Relaxed surfaces of Sn4Se3S (R3m)

Miller indices refer to the conventional cell with roughly a = 8.5 Å, c = 10.6 Å. A slab's termination, or an adsorbate's site, needn't be the most stable one. Unless it was free, the lattice is the bulk crystal's, which may come from another functional.

A (10-11) slab (3 S, 9 Se and 12 Sn atoms), relaxed in r2SCAN with the first 8 atoms held:
24
Lattice="6.0762 0 0 -0.1719 6.0738 0 0 0 29.8252" pbc="T T F"
Sn 5.812 0.257 13.211
Sn 2.886 3.102 13.235
Se 2.936 0.215 13.265
Se 5.772 3.132 13.265
Se 2.765 3.219 16.421
Sn 2.899 0.346 16.464
Sn 5.64 3.167 16.464
S 5.561 0.5 16.614
Sn 3.033 2.958 7.337
Se 3.075 0.144 7.384
Se 5.848 2.996 7.384
Sn 5.809 0.26 7.535
Se 2.907 3.081 10.123
Sn 2.988 0.16 10.225
Sn 5.829 3.082 10.225
S 5.717 0.349 10.307
Se 2.737 0.268 19.549
Sn 5.736 0.331 19.508
Sn 2.643 3.337 19.54
Se 5.714 3.33 19.549
S 5.549 0.513 22.248
Sn 2.953 0.402 22.346
Sn 5.586 3.11 22.346
Se 2.764 3.22 22.306

A (11-23) slab (4 S, 12 Se and 16 Sn atoms), relaxed in r2SCAN with the first 16 atoms held:
32
Lattice="6.0762 0 0 -0.1719 13.4311 0 0 0 26.4149" pbc="T T F"
Sn 2.714 12.163 10.997
Se 5.601 12.177 11.038
Se 2.765 5.41 11.146
Sn 5.64 5.343 11.161
Sn 5.64 1.622 12.436
Se 2.765 1.561 12.465
Sn 2.727 8.245 12.631
S 5.389 8.315 12.835
Sn 2.714 4.149 13.743
Se 5.601 4.163 13.784
Se 2.593 10.828 13.892
Sn 5.468 10.761 13.906
Se 2.593 6.979 15.21
Sn 5.468 7.04 15.181
Sn 2.727 0.232 15.377
S 5.389 0.302 15.581
Sn 2.921 10.881 7.267
S 5.566 10.936 7.438
Se 2.556 13.334 8.423
Sn 5.812 13.324 8.467
Se 2.554 9.632 9.673
Sn 5.819 9.683 9.704
Sn 2.929 2.869 10.015
S 5.583 2.889 10.144
Sn 2.653 9.541 16.365
Se 5.465 9.594 16.413
Se 2.415 2.756 16.667
Sn 5.65 2.696 16.75
Se 2.248 12.473 17.914
Sn 5.481 12.498 17.937
Sn 2.66 1.505 19.104
Se 5.434 1.525 19.206

A (21-31) slab (4 S, 12 Se and 16 Sn atoms), relaxed in r2SCAN with the first 16 atoms held:
32
Lattice="6.0762 0 0 0.5158 13.7301 0 0 0 26.2078" pbc="T T F"
Sn 0.092 1.332 10.944
Se 2.968 1.319 11.01
Sn 3.178 8.298 11.135
S 0.515 8.503 11.201
Se 0.476 12.218 12.406
Sn 3.363 12.177 12.393
Se 3.14 5.408 12.512
Sn 0.264 5.38 12.574
Sn 0.436 9.615 13.629
Se 3.312 9.601 13.696
Sn 3.006 2.85 13.821
S 0.343 3.055 13.887
Sn 3.191 6.729 15.079
Se 0.304 6.77 15.092
Se 3.484 13.691 15.198
Sn 0.608 13.663 15.259
Se 3.141 2.508 7.195
Sn 5.947 2.461 7.262
Sn 2.804 0.063 8.482
S 0.134 0.2 8.568
Sn 2.936 3.784 9.58
Se 6.204 3.861 9.594
Sn 6.348 10.838 9.985
Se 3.518 10.875 9.962
Sn 6.147 4.206 16.245
Se 3.352 4.142 16.256
S 0.678 11.35 16.539
Sn 3.339 11.226 16.575
Se 0.091 1.202 17.788
Sn 2.927 1.201 17.753
Sn 6.453 12.452 18.907
Se 3.65 12.471 18.989
